Crystal record: SrBaNBr (R-3m)

This crystal was derived from SrCaNI (R-3m; itself a constructed crystal) by replacing I by Br, then replacing Ca by Ba.

The geometry is from r2SCAN (our DFT code, 500 eV cutoff) under symmetry constraints. Single-point runs followed with the hybrid HSE06 (VASP). Values from PBEsol (our DFT code) and the machine-learned potential PET-MAD-S 1.6+D3(BJ) follow a separate relaxation.

Computing times, on virtual CPUs of a shared Intel Xeon server
Method | k-points | One run
r2SCAN (our DFT code) | 7×7×7 | 99 s on 1 CPU
PBEsol (our DFT code) | 7×7×7 | 63 s on 1 CPU
r2SCAN+D3(BJ) (our DFT code) | 7×7×7 | 51 s on 1 CPU
TASK (VASP) | 7×7×7 | not given
DD-PBE0 (VASP) | 4×4×4 | not given
HSE06 (VASP) | 4×4×4 | not given
PET-MAD-S 1.6+D3(BJ) | n/a | under 1 s on 1 CPU
One run is the wall time to compute the 8-atom cell from scratch, at fixed geometry with those k-points, plus any analysis of its bands, orbitals and charges, which differs between methods. One run of DD-PBE0 (VASP) leaves out the run for its permittivity.

The formation energy's elemental references include the Br2 molecule.

The crystal is trigonal, R-3m (No. 166, hexagonal axes), with a = 4.027 Å, c = 45.839 Å. Its sites are N 6c (0, 0, 0.2454); Ba 6c (0, 0, 0.3887); Sr 6c (0, 0, 0.1165); Br 3a (0, 0, 0), 3b (0, 0, 1/2). Ba has 3 Br at 3.44 and 3 N at 2.76 Å; Sr has 3 Br at 3.27 and 3 N at 2.67 Å.

At 0 K, r2SCAN finds no imaginary vibration at the zone centre.

Property | Method and value
Band gap (eV) | r2SCAN gives 1.77, HSE06 gives 2.44, PBEsol gives 1.38
Formation energy (eV/atom) | r2SCAN gives −1.524, PBEsol gives −1.376, PET-MAD-S 1.6+D3(BJ) gives −1.635
Volume per atom (Å³) | r2SCAN gives 26.82, PBEsol gives 25.86, PET-MAD-S 1.6+D3(BJ) gives 26.44
Mean static permittivity | r2SCAN gives 19.3, PBEsol gives 22.1
Bulk modulus (GPa) | PBEsol gives 46, PET-MAD-S 1.6+D3(BJ) gives 45
Harmonic-mean electron mass (m_e) | r2SCAN gives 0.568, PBEsol gives 0.546

In r2SCAN the gap is direct; the valence edge is mainly N p; the conduction edge is mainly Ba d and Sr d.